Relaxed structures from a DFT study of an O vacancy near the interface of amorphous Al2O3 on amorphous In3GaZn2O8

They can include metastable forms and reference structures, such as a clean host or a free molecule. Learned potentials proposed many of the starting structures, and made any amorphous part.

A periodic cell (Al52Ga10In30O157Zn20, charge +1, net moment 1 μB), relaxed in r2SCAN:
269
Lattice="11 0 0 0 11 0 0 0 26.1985" pbc="T T T"
O 0.364 10.105 0.19
In 8.306 3.469 0.308
O 7.515 9.423 0.259
In 2.528 3.748 0.59
O 5.57 7.084 0.615
Zn 6.864 0.177 0.819
Zn 3.552 0.36 0.76
Ga 5.728 5.195 1.046
O 9.246 5.151 1.005
In 3.498 7.439 1.107
In 9.376 9.124 1.125
O 5.945 3.15 1.161
O 1.344 7.743 1.185
O 3.848 5.182 1.429
In 0.105 6.034 1.428
Zn 0.027 2.518 1.56
O 9.167 2.255 1.751
O 3.265 9.703 1.752
O 3.286 2.062 1.902
Zn 1.321 9.717 1.94
O 1.013 4.041 2.282
O 9.404 7.478 2.437
O 5.832 0.135 2.462
O 0.822 0.843 2.519
O 8.815 10.544 2.605
Zn 8.434 5.699 2.678
In 5.313 2.127 2.828
O 6.502 5.569 2.775
O 3.972 7.253 3.173
Ga 2.309 1.545 3.417
Zn 4.103 5.183 3.412
Ga 10.313 0.177 3.458
Zn 8.852 2.775 3.554
O 0.182 9.485 3.597
In 4.278 9.518 3.581
O 0.559 6.536 3.658
O 7.142 2.029 4.005
O 9.414 4.546 4.072
Ga 10.16 7.744 4.131
O 6.162 8.954 4.147
In 7.241 10.734 4.158
O 3.553 0.465 4.306
O 4.637 3.486 4.298
Zn 2.331 7.125 4.276
In 0.604 4.473 4.354
In 6.386 6.93 4.53
O 10.004 1.493 4.681
O 1.69 2.575 4.814
O 2.64 5.292 4.856
O 8.509 7.17 5.065
O 2.963 8.734 5.181
Zn 1.181 9.484 5.286
In 6.309 2.948 5.697
O 6.757 5.059 5.689
O 8.658 10.208 5.761
O 10.849 8.137 5.886
O 6.243 0.54 5.968
In 3.188 3.713 6.004
Zn 4.214 0.645 6.13
In 8.883 5.109 6.092
O 5.265 7.183 6.321
Zn 1.014 1.502 6.375
O 0.056 4.779 6.433
In 8.982 1.143 6.515
O 1.396 10.648 6.742
O 4.625 2.463 6.937
O 8.127 3.095 6.853
In 8.9 8.444 6.901
Zn 0.422 6.597 7.052
In 3.829 8.34 7.14
Zn 5.774 5.644 7.313
O 2.03 2.783 7.505
O 10.589 1.547 7.71
O 9.455 6.536 7.656
O 4.274 10.388 7.651
In 6.407 10.576 7.845
O 1.791 7.848 7.869
Ga 0.994 9.601 8.169
O 4.161 4.968 8.261
O 7.301 8.764 8.279
O 7.989 0.831 8.412
In 0.252 3.233 8.735
O 6.985 5.122 8.802
O 10.238 9.342 8.817
In 3.613 2.965 8.892
In 7.634 3.016 8.987
Zn 8.764 5.811 9.285
O 4.287 8.182 9.344
O 9.466 3.999 9.65
Zn 2.533 7.298 9.698
O 1.79 10.082 9.748
In 9.415 0.241 9.922
O 1.855 3.832 9.918
In 3.879 10.221 9.885
O 5.613 3.014 9.964
In 5.249 5.159 10.108
O 5.972 10.573 10.104
O 3.419 1.375 10.311
In 6.828 8.461 10.311
O 10.818 1.695 10.442
Ga 10.421 8.191 10.386
O 8.757 7.325 10.521
Zn 1.426 0.751 10.632
O 0.796 6.988 10.561
O 8.073 1.726 10.864
Zn 6.184 1.373 10.95
O 3.469 6.118 11.064
O 6.221 6.573 11.263
In 1.681 5.075 11.532
O 10.081 9.639 11.55
In 9.505 2.999 11.758
O 3.717 9.582 12.025
Ga 3.437 2.098 12.076
Zn 8.105 6.318 12.139
In 4.559 7.529 12.23
O 2.055 0.947 12.489
O 0.036 4.266 12.479
O 8.07 4.456 12.485
O 6.329 8.833 12.463
O 3.121 3.786 12.645
O 5.11 1.393 12.713
Zn 5.301 10.416 12.933
O 9.983 1.483 13.313
Ga 9.976 8.957 13.278
O 8.688 7.609 13.469
In 2.36 9.39 13.605
Ga 0.749 1.258 13.72
O 0.612 8.146 13.698
O 3.457 7.528 13.933
O 5.694 3.987 14.092
Al 0.11 4.183 14.23
Al 7.602 4.217 14.177
Ga 5.854 2.17 14.275
Zn 3.813 4.53 14.264
O 7.655 2.427 14.486
In 7.165 8.587 14.518
O 6.254 10.496 14.631
O 1.109 10.731 14.639
O 1.288 5.386 14.705
O 0.954 2.739 14.754
O 9.374 9.897 14.792
O 9.493 4.522 14.876
Al 0.782 7.035 15.068
In 9.085 1.07 15.217
O 7.301 5.666 15.284
O 3.127 9.429 15.63
O 4.021 5.77 15.794
Al 3.681 7.669 15.811
O 5.642 7.68 15.839
O 5.163 1.598 15.913
Al 8.979 5.893 15.91
O 10.188 7.206 15.868
Al 6.059 0.078 16.278
O 2.94 3.517 16.261
Al 5.761 5.828 16.295
O 1.97 7.091 16.336
Al 9.742 8.926 16.298
Al 1.808 10.431 16.293
Al 2.245 5.222 16.484
Al 1.202 2.586 16.554
O 8.046 8.497 16.588
O 10.331 1.998 16.695
O 7.745 0.388 16.758
O 2.042 1.071 16.854
Al 4.446 2.894 16.967
O 0.254 9.651 16.962
O 0.522 4.236 17.082
O 5.699 4.166 17.151
Al 6.504 8.256 17.446
O 5.462 9.837 17.361
Al 9.742 3.504 17.458
O 8.847 5.075 17.464
O 3.944 7.732 17.837
O 7.981 2.826 17.851
O 6.607 6.389 17.893
Al 7.224 4.418 18.071
O 2.565 10.181 18.19
Al 7.871 1.167 18.346
O 2.482 5.287 18.29
O 4.16 2.006 18.442
Al 4.089 9.379 18.356
Al 2.496 1.07 18.7
O 1.374 2.521 18.747
Al 0.803 9.558 18.691
Al 2.704 6.926 18.825
Al 1.097 4.352 19.011
O 6.426 0.553 19.18
O 10.117 3.429 19.246
O 1.312 7.94 19.157
O 6.792 8.53 19.212
O 10.134 9.046 19.307
O 9.293 0.816 19.356
Al 10.848 1.804 19.541
O 0.001 5.687 19.485
O 0.778 0.169 19.554
Al 7.182 6.791 19.638
O 7.452 4.722 19.833
Al 5.026 1.511 19.943
Al 10.643 7.387 19.914
Al 9.39 4.998 20.006
O 8.889 6.774 20.012
O 4.504 9.349 20.141
Al 6.351 9.957 20.304
Al 9.442 10.303 20.284
O 3.324 0.834 20.38
O 3.424 6.745 20.447
O 1.86 4.252 20.81
O 5.91 6.383 20.834
O 5.865 2.821 20.919
O 7.937 10.17 21.097
Al 4.784 7.738 21.249
O 0.42 1.877 21.267
Al 6.081 4.635 21.274
O 5.524 0.345 21.411
Al 0.92 0.163 21.473
Al 2.927 5.47 21.545
Al 3.755 10.448 21.497
O 0.103 7.405 21.634
O 2.042 9.795 21.553
O 9.724 4.656 21.725
O 10.379 10.382 21.755
O 6.13 8.746 21.95
Al 1.385 3.075 22.041
Al 6.399 1.693 22.249
O 4.338 4.56 22.16
Al 1.671 8.119 22.381
Al 0.12 5.74 22.54
O 3.605 8.226 22.56
O 8.096 2.116 22.687
O 1.905 6.279 22.725
Al 7.535 9.462 22.663
O 7.125 4.756 22.795
Al 8.681 3.847 22.899
O 2.769 2.376 22.953
O 0.677 4.042 23.273
O 3.925 10.861 23.323
O 0.98 0.396 23.447
Al 10.442 9.95 23.449
Al 4.112 3.4 23.492
O 8.973 8.826 23.482
O 7.006 10.938 23.644
O 5.549 2.355 23.672
Al 2.614 0.862 23.883
O 0.733 8.762 23.872
O 10.142 5.935 23.998
O 4.994 6.36 24.081
Al 8.319 1.174 24.226
Al 6.541 5.677 24.223
Al 4.104 7.816 24.192
Al 5.348 10.704 24.372
O 9.262 3.499 24.546
Al 9.287 7.344 24.486
O 9.776 0.254 24.57
O 7.567 7.023 24.831
O 5.351 9.001 24.813
Al 10.961 4.087 24.873
O 3.983 3.38 25.273
Al 0.461 0.688 25.35
O 2.798 8.005 25.353
O 2.29 0.756 25.571
Al 5.651 2.564 25.592
O 6.561 4.514 25.562
Al 1.002 8.414 25.645
O 7.422 1.721 25.655
O 5.143 0.714 25.824
O 0.322 2.438 25.799
Al 6.537 8.126 25.813
O 10.229 7.821 25.89
O 1.034 5.012 25.962

A periodic cell (Al52Ga10In30O157Zn20), relaxed in r2SCAN:
269
Lattice="11 0 0 0 11 0 0 0 26.1985" pbc="T T T"
O 7.534 9.479 0.249
O 0.333 10.07 0.21
In 8.232 3.527 0.405
O 5.537 7.162 0.624
In 2.547 3.748 0.653
Zn 6.94 0.245 0.826
Zn 3.598 0.347 0.788
O 9.214 5.195 1.016
Ga 5.725 5.275 1.057
In 3.462 7.461 1.109
In 9.386 9.109 1.094
O 5.969 3.198 1.16
O 1.308 7.731 1.163
O 3.847 5.222 1.418
In 0.085 6.026 1.441
Zn 0.035 2.428 1.635
O 9.166 2.253 1.724
O 3.27 9.68 1.746
O 3.29 2.046 1.923
Zn 1.334 9.723 1.959
O 1.022 3.987 2.278
O 5.847 0.134 2.434
O 9.431 7.499 2.426
O 0.858 0.798 2.563
O 8.845 10.536 2.569
Zn 8.444 5.739 2.725
In 5.332 2.137 2.814
O 6.512 5.633 2.771
O 3.926 7.269 3.169
Zn 4.119 5.194 3.417
Ga 10.319 0.105 3.508
Ga 2.333 1.546 3.478
Zn 8.853 2.752 3.547
O 0.555 6.52 3.63
O 0.234 9.448 3.628
In 4.281 9.457 3.583
O 7.152 1.987 3.972
O 9.428 4.526 4.032
Ga 10.186 7.744 4.137
O 4.7 3.534 4.226
O 6.168 8.918 4.156
In 7.255 10.708 4.152
O 3.534 0.371 4.286
In 0.637 4.439 4.336
Zn 2.308 7.124 4.303
O 10.043 1.522 4.598
In 6.416 6.898 4.604
O 2.638 5.286 4.793
O 1.771 2.584 4.893
O 8.542 7.147 5.038
O 2.969 8.71 5.238
Zn 1.198 9.489 5.348
O 8.841 10.172 5.571
In 6.306 2.918 5.656
O 6.83 5.026 5.726
O 10.858 8.117 5.914
O 6.312 0.47 5.977
Zn 4.275 0.537 6.068
In 8.941 5.025 6.083
In 3.169 3.907 6.184
O 0.097 4.837 6.337
O 5.259 7.055 6.356
In 9.151 1.065 6.457
Zn 1.209 1.57 6.519
O 4.538 2.374 6.666
O 8.15 2.967 6.749
O 1.272 10.644 6.832
In 8.873 8.434 6.862
Zn 0.394 6.579 7.072
In 3.898 8.305 7.163
Zn 5.831 5.53 7.406
O 10.649 1.847 7.566
O 2.132 2.819 7.741
O 9.389 6.471 7.667
O 4.268 10.364 7.667
O 4.109 4.792 7.937
O 1.81 7.772 7.887
In 6.402 10.79 7.991
O 7.195 8.794 8.064
Ga 0.972 9.486 8.197
O 8.319 0.581 8.356
In 4.016 2.753 8.746
O 10.213 9.206 8.802
In 7.79 2.79 8.865
O 6.898 4.814 8.91
O 5.923 1.792 9.021
In 0.4 3.038 9.051
Zn 8.674 5.617 9.257
O 4.345 8.133 9.314
O 9.49 3.857 9.686
Zn 2.41 7.359 9.755
O 1.83 9.799 9.801
In 3.922 10.195 9.904
In 6.547 8.171 9.955
In 9.359 0.043 10.064
O 3.382 1.294 10.201
O 6.05 10.277 10.195
Ga 10.222 8.043 10.335
O 10.845 1.418 10.42
O 1.868 3.678 10.399
In 5.025 4.819 10.431
O 8.551 7.221 10.414
O 0.606 6.895 10.567
Zn 1.422 0.424 10.71
Zn 6.139 1.23 10.903
O 8.053 1.596 10.856
O 3.251 6.263 11.112
O 6.06 6.489 11.195
O 9.94 9.522 11.504
Ga 2.901 2.576 11.58
In 9.322 2.914 11.801
In 1.507 5.274 11.831
O 3.702 9.586 12.029
Zn 7.915 6.349 12.117
In 4.486 7.507 12.269
O 2.018 1.152 12.395
O 10.896 4.022 12.416
O 7.988 4.479 12.545
O 5.296 1.288 12.637
O 6.225 8.642 12.641
O 3.056 3.956 12.759
Zn 5.41 10.376 12.889
O 9.977 1.406 13.328
Ga 9.922 8.951 13.275
O 8.688 7.564 13.467
Ga 0.771 1.367 13.68
O 0.616 8.325 13.7
In 2.419 9.461 13.657
O 3.411 7.552 13.998
Al 10.991 4.205 14.145
O 1.037 5.595 14.055
Ga 5.88 2.087 14.176
O 5.691 3.93 14.189
Al 7.553 4.21 14.239
Zn 3.831 4.441 14.374
O 7.68 2.417 14.494
In 7.125 8.512 14.546
O 1.239 10.885 14.64
O 0.951 2.854 14.735
O 6.327 10.464 14.672
O 9.397 9.903 14.802
Al 0.77 7.055 14.929
O 9.458 4.509 14.97
In 9.1 1.06 15.225
O 7.283 5.697 15.319
O 3.071 9.395 15.726
O 10.215 7.231 15.823
Al 3.641 7.642 15.841
O 5.217 1.584 15.898
O 4.04 5.765 15.876
Al 8.971 5.956 15.922
O 5.618 7.682 15.92
O 1.92 6.905 16.229
Al 6.112 0.076 16.288
O 3 3.529 16.274
Al 9.768 8.935 16.285
Al 1.812 10.501 16.311
Al 5.768 5.849 16.355
Al 1.217 2.637 16.506
O 8.079 8.452 16.604
O 10.374 2.059 16.682
Al 2.364 5.202 16.681
O 7.796 0.391 16.797
O 2.048 1.138 16.889
Al 4.527 2.869 16.953
O 0.634 4.313 17.032
O 0.264 9.699 16.963
O 5.728 4.179 17.195
Al 9.764 3.569 17.404
O 5.479 9.85 17.386
O 8.876 5.149 17.497
Al 6.532 8.278 17.471
O 8.024 2.88 17.834
O 6.609 6.409 17.944
O 3.852 7.75 17.863
Al 7.251 4.46 18.098
O 2.57 10.252 18.224
Al 4.075 9.405 18.345
Al 7.894 1.225 18.352
O 2.533 5.308 18.44
O 4.195 2.037 18.452
Al 2.525 1.139 18.721
Al 0.809 9.621 18.699
O 1.413 2.584 18.811
Al 2.695 6.968 18.944
Al 1.091 4.385 19.082
O 6.445 0.614 19.172
O 10.177 3.5 19.191
O 1.31 8.002 19.174
O 6.802 8.561 19.233
O 10.134 9.104 19.309
O 9.309 0.892 19.371
O 0.014 5.762 19.448
Al 10.868 1.862 19.548
O 0.771 0.221 19.571
Al 7.185 6.826 19.677
O 7.476 4.759 19.857
Al 10.639 7.446 19.92
Al 5.055 1.567 19.973
Al 9.408 5.049 19.965
O 8.896 6.821 20.032
O 4.505 9.383 20.14
Al 6.351 10.011 20.289
Al 9.45 10.369 20.282
O 3.329 0.905 20.405
O 3.403 6.8 20.55
O 1.811 4.331 20.903
O 5.903 6.417 20.859
O 5.889 2.86 20.968
O 7.938 10.232 21.079
O 0.411 1.923 21.287
Al 6.106 4.664 21.315
Al 4.794 7.789 21.297
O 5.539 0.391 21.393
Al 0.923 0.21 21.484
Al 3.765 10.506 21.49
O 9.806 4.65 21.644
Al 2.913 5.518 21.647
O 0.117 7.443 21.635
O 2.047 9.843 21.554
O 10.378 10.43 21.759
O 6.134 8.806 21.97
Al 1.344 3.117 22.097
O 4.333 4.595 22.206
Al 6.473 1.702 22.308
Al 1.667 8.172 22.399
Al 0.079 5.772 22.541
O 3.592 8.287 22.587
O 8.137 2.297 22.695
Al 7.517 9.589 22.666
O 7.149 4.869 22.828
O 1.858 6.32 22.813
O 2.736 2.428 23.008
Al 8.78 4.094 22.98
O 0.612 4.063 23.344
O 3.949 10.927 23.305
O 0.99 0.433 23.448
Al 4.111 3.421 23.52
O 8.936 8.908 23.484
Al 10.408 10.006 23.451
O 6.996 0.094 23.579
O 5.555 2.405 23.692
O 9.788 5.899 23.786
Al 2.624 0.878 23.895
O 0.706 8.815 23.869
O 4.955 6.433 24.084
Al 6.505 5.764 24.239
Al 4.097 7.905 24.218
Al 8.502 1.5 24.269
Al 9.2 7.386 24.434
Al 5.377 10.802 24.363
O 9.799 0.328 24.583
O 9.306 3.365 24.605
O 5.341 9.096 24.823
O 7.503 7.117 24.85
Al 0.034 3.86 24.976
O 3.972 3.395 25.303
Al 0.503 0.614 25.375
O 2.772 8.046 25.353
O 2.324 0.636 25.573
Al 5.651 2.591 25.601
O 6.553 4.604 25.577
Al 0.977 8.409 25.634
O 7.427 1.789 25.664
O 5.156 0.769 25.837
O 10.217 7.779 25.812
Al 6.505 8.216 25.838
O 0.421 2.339 25.87
O 0.986 4.961 25.977

A periodic cell (Al52Ga10In30O157Zn20, charge +1, net moment 1 μB), relaxed in r2SCAN:
269
Lattice="11 0 0 0 11 0 0 0 26.1985" pbc="T T T"
O 0.338 10.079 0.217
O 7.534 9.475 0.262
In 8.253 3.521 0.388
In 2.55 3.767 0.636
O 5.554 7.158 0.634
Zn 6.92 0.235 0.825
Zn 3.589 0.357 0.779
O 9.214 5.194 1.027
Ga 5.733 5.269 1.055
In 3.479 7.467 1.111
In 9.393 9.124 1.094
O 5.972 3.201 1.168
O 1.327 7.741 1.174
O 3.853 5.228 1.427
In 0.081 6.049 1.422
Zn 0.046 2.462 1.619
O 9.181 2.258 1.729
O 3.272 9.694 1.75
O 3.294 2.062 1.917
Zn 1.336 9.723 1.958
O 1.031 4.016 2.282
O 9.433 7.51 2.433
O 5.846 0.128 2.457
O 0.858 0.821 2.556
O 8.844 10.541 2.585
Zn 8.437 5.751 2.72
In 5.327 2.139 2.813
O 6.504 5.634 2.788
O 3.951 7.284 3.179
Zn 4.13 5.206 3.418
Ga 10.325 0.136 3.49
Ga 2.331 1.565 3.46
Zn 8.865 2.765 3.541
O 0.568 6.551 3.647
O 0.231 9.471 3.631
In 4.292 9.489 3.573
O 7.16 1.998 3.966
O 9.426 4.541 4.036
Ga 10.185 7.765 4.139
O 4.689 3.535 4.244
O 6.151 8.949 4.238
In 7.262 10.722 4.157
O 3.542 0.408 4.283
In 0.635 4.476 4.327
Zn 2.325 7.152 4.298
O 10.045 1.528 4.619
In 6.396 6.913 4.595
O 2.656 5.318 4.828
O 1.763 2.603 4.877
O 8.53 7.16 5.043
O 2.977 8.743 5.237
Zn 1.198 9.509 5.341
In 6.323 2.921 5.648
O 8.808 10.189 5.607
O 6.823 5.033 5.725
O 10.845 8.147 5.923
O 6.312 0.524 5.996
Zn 4.275 0.553 6.058
In 3.167 3.873 6.131
In 8.943 5.048 6.074
O 0.096 4.853 6.338
O 5.204 7.018 6.351
In 9.125 1.086 6.466
Zn 1.155 1.589 6.476
O 4.543 2.406 6.679
O 8.147 2.998 6.776
O 1.304 10.669 6.825
In 8.853 8.441 6.863
Zn 0.392 6.598 7.06
In 3.897 8.333 7.158
Zn 5.851 5.531 7.378
O 10.642 1.812 7.597
O 2.107 2.856 7.695
O 9.375 6.482 7.671
O 4.268 10.401 7.678
O 1.806 7.796 7.876
In 6.396 10.797 7.992
O 4.159 4.778 8.125
O 7.186 8.805 8.086
Ga 0.961 9.508 8.172
O 8.283 0.621 8.369
In 3.947 2.668 8.723
O 10.211 9.233 8.805
In 7.775 2.815 8.888
O 6.867 4.852 8.943
In 0.39 3.047 9.048
O 5.887 1.876 9.094
Zn 8.674 5.636 9.264
O 4.356 8.142 9.309
O 9.487 3.875 9.683
Zn 2.369 7.463 9.775
O 1.832 9.777 9.794
In 3.925 10.198 9.918
In 9.363 0.065 10.049
In 6.583 8.235 10.016
O 3.361 1.29 10.222
In 4.912 5.076 10.175
O 6.048 10.323 10.186
Ga 10.225 8.067 10.34
O 10.856 1.43 10.422
O 1.922 3.674 10.361
O 8.557 7.239 10.421
O 0.606 6.911 10.575
Zn 1.383 0.369 10.739
Zn 6.155 1.24 10.943
O 8.06 1.607 10.861
O 3.256 6.293 11.068
O 6.056 6.507 11.184
O 9.957 9.55 11.501
Ga 2.846 2.545 11.609
In 9.33 2.911 11.819
In 1.525 5.279 11.81
O 3.703 9.583 12.03
Zn 7.932 6.339 12.114
In 4.506 7.511 12.289
O 1.992 1.117 12.408
O 10.947 3.983 12.386
O 7.999 4.476 12.525
O 5.276 1.297 12.648
O 6.25 8.67 12.598
O 3.121 3.97 12.699
Zn 5.4 10.385 12.91
O 9.972 1.405 13.334
Ga 9.93 8.962 13.273
O 8.69 7.577 13.441
Ga 0.756 1.346 13.71
O 0.623 8.319 13.675
In 2.42 9.457 13.664
O 1.054 5.596 14.006
O 3.414 7.54 13.989
Al 0.014 4.199 14.121
Ga 5.88 2.096 14.184
O 5.698 3.937 14.179
Al 7.561 4.213 14.224
Zn 3.835 4.43 14.371
O 7.684 2.418 14.476
In 7.139 8.512 14.54
O 0.98 2.855 14.721
O 6.323 10.454 14.669
O 1.233 10.866 14.653
O 9.402 9.902 14.8
O 9.472 4.519 14.914
Al 0.778 7.046 14.905
In 9.09 1.06 15.234
O 7.296 5.7 15.298
O 3.079 9.385 15.716
O 10.222 7.225 15.795
Al 3.65 7.632 15.844
O 5.221 1.58 15.895
O 4.051 5.761 15.87
Al 8.986 5.942 15.9
O 5.63 7.679 15.905
O 1.924 6.891 16.205
Al 6.108 0.068 16.289
O 3.014 3.527 16.259
Al 5.783 5.843 16.344
Al 9.779 8.926 16.281
Al 1.824 10.489 16.325
Al 1.228 2.634 16.502
O 8.088 8.451 16.594
O 10.383 2.061 16.662
Al 2.372 5.196 16.681
O 7.792 0.387 16.795
O 2.058 1.134 16.882
Al 4.536 2.867 16.953
O 0.644 4.309 17.02
O 0.273 9.686 16.964
O 5.745 4.172 17.181
Al 9.775 3.556 17.417
O 5.483 9.838 17.383
O 8.884 5.13 17.468
Al 6.544 8.272 17.467
O 8.035 2.867 17.837
O 6.622 6.404 17.933
O 3.854 7.742 17.853
Al 7.264 4.451 18.091
O 2.578 10.242 18.212
Al 4.084 9.394 18.349
Al 7.897 1.214 18.357
O 4.201 2.034 18.449
O 2.542 5.302 18.437
Al 2.531 1.132 18.718
Al 0.814 9.61 18.702
O 1.417 2.578 18.802
Al 2.707 6.96 18.948
Al 1.106 4.377 19.091
O 6.449 0.602 19.174
O 10.184 3.491 19.198
O 1.32 7.991 19.174
O 6.813 8.554 19.23
O 10.143 9.094 19.312
O 9.319 0.879 19.366
O 0.023 5.75 19.456
O 0.785 0.214 19.568
Al 10.877 1.852 19.551
Al 7.197 6.818 19.672
O 7.487 4.752 19.85
Al 10.649 7.437 19.924
Al 5.059 1.558 19.97
Al 9.417 5.041 19.981
O 8.906 6.812 20.031
O 4.514 9.373 20.141
Al 6.36 10 20.294
Al 9.456 10.358 20.284
O 3.34 0.891 20.399
O 3.417 6.791 20.549
O 1.829 4.32 20.899
O 5.916 6.41 20.857
O 5.893 2.854 20.963
O 7.946 10.226 21.084
O 0.423 1.915 21.285
Al 6.111 4.659 21.313
Al 4.806 7.78 21.3
O 5.545 0.382 21.399
Al 0.931 0.201 21.482
Al 3.774 10.495 21.493
Al 2.925 5.511 21.648
O 0.128 7.434 21.638
O 2.055 9.836 21.558
O 9.806 4.646 21.662
O 10.386 10.422 21.759
O 6.146 8.799 21.971
Al 1.36 3.108 22.093
O 4.346 4.591 22.21
Al 6.469 1.7 22.299
Al 1.677 8.164 22.402
Al 0.094 5.768 22.553
O 3.604 8.283 22.588
O 8.138 2.27 22.691
Al 7.531 9.576 22.67
O 7.157 4.852 22.827
O 1.875 6.315 22.814
O 2.75 2.416 23.003
Al 8.771 4.043 22.967
O 0.634 4.058 23.338
O 3.956 10.917 23.311
O 0.99 0.427 23.45
Al 4.12 3.413 23.518
O 8.951 8.901 23.492
Al 10.424 10.002 23.453
O 7.014 0.083 23.596
O 5.562 2.393 23.695
O 9.845 5.902 23.826
Al 2.627 0.869 23.892
O 0.717 8.808 23.876
O 4.976 6.433 24.093
Al 6.524 5.756 24.238
Al 4.109 7.902 24.218
Al 8.473 1.448 24.263
Al 9.224 7.383 24.447
Al 5.384 10.797 24.367
O 9.801 0.318 24.588
O 9.305 3.366 24.598
O 5.354 9.091 24.827
O 7.525 7.106 24.856
Al 0.028 3.885 24.96
O 3.983 3.398 25.302
Al 0.5 0.628 25.373
O 2.788 8.049 25.36
O 2.32 0.648 25.572
Al 5.659 2.594 25.605
O 6.562 4.594 25.579
Al 0.992 8.415 25.638
O 7.429 1.782 25.673
O 5.161 0.765 25.846
O 10.232 7.78 25.836
Al 6.519 8.206 25.836
O 0.422 2.358 25.863
O 0.988 4.974 25.975
